Computed properties of HfPt3Pd4 (Immm)

The starting structure is a guess, made by putting other elements into another crystal's structure, and relaxing or resizing it with learned potentials.

How was it computed?
We optimised the atoms and lattice with plane-wave r2SCAN in our DFT code, keeping the symmetry. We then ran the hybrid HSE06 (our DFT code) on the result. For comparison we relaxed it with PBEsol (our DFT code) and the machine-learned potential SevenNet-l3i5.

Computing times, on virtual CPUs of a shared AMD EPYC server
Method | k-points | One run
r2SCAN (our DFT code) | 9×9×9 | 1.9 min on 1 CPU
r2SCAN (VASP) | 9×9×9 | not given
PBEsol (our DFT code) | 9×9×9 | 82 s on 1 CPU
r2SCAN+D3(BJ) (our DFT code) | 9×9×9 | 70 s on 1 CPU
HSE06 (our DFT code) | 9×9×9 | 73 s on 16 CPUs
SevenNet-l3i5 | n/a | under 1 s on 1 CPU
One run is the wall time to compute the 8-atom cell from scratch, at fixed geometry with those k-points, plus any analysis of its bands, orbitals and charges, which differs between methods.

HSE06 tends to make a metal's bands too wide and its moments too large, so a GGA is often nearer to measurement. The density of states is a broadened average over interpolated bands, and can be 20% or more from the value at the Fermi level itself.

What does the calculation predict?
Property | Method and value
Formation energy (eV/atom) | r2SCAN gives −0.587, PBEsol gives −0.556, SevenNet-l3i5 gives −0.551
Volume per atom (Å³) | r2SCAN gives 15.54, PBEsol gives 15.22, SevenNet-l3i5 gives 15.96
Bulk modulus (GPa) | PBEsol gives 226, SevenNet-l3i5 gives 207
Density of states at E_F (states/eV per atom) | r2SCAN gives 0.80, HSE06 gives 0.51, PBEsol gives 0.89
Shear modulus (GPa) | PBEsol gives 87, SevenNet-l3i5 gives 63
Debye temperature from elasticity (K) | PBEsol gives 312, SevenNet-l3i5 gives 269
Highest phonon at Γ (cm⁻¹) | PBEsol gives 205, SevenNet-l3i5 gives 178

It has no band gap in r2SCAN, and the states at the Fermi level are mainly Pd d and Pt d. It has none in HSE06 either.

What is known of its stability?
At 0 K, PBEsol finds no imaginary vibration at the zone centre.

Where are the atoms?
The crystal is orthorhombic (Immm). Its primitive cell in fractional coordinates:
a, b, c = 3.941, 4.015, 8.345 Å; α, β, γ = 103.92°, 103.66°, 90°
Pd 0.7471 0.7471 0.4943
Pd 0.2529 0.2529 0.5057
Pd 0.375 0.875 0.75
Pd 0.625 0.125 0.25
Hf 0 0 0
Pt 0.5 0.5 0
Pt 0.1233 0.6233 0.2466
Pt 0.8767 0.3767 0.7534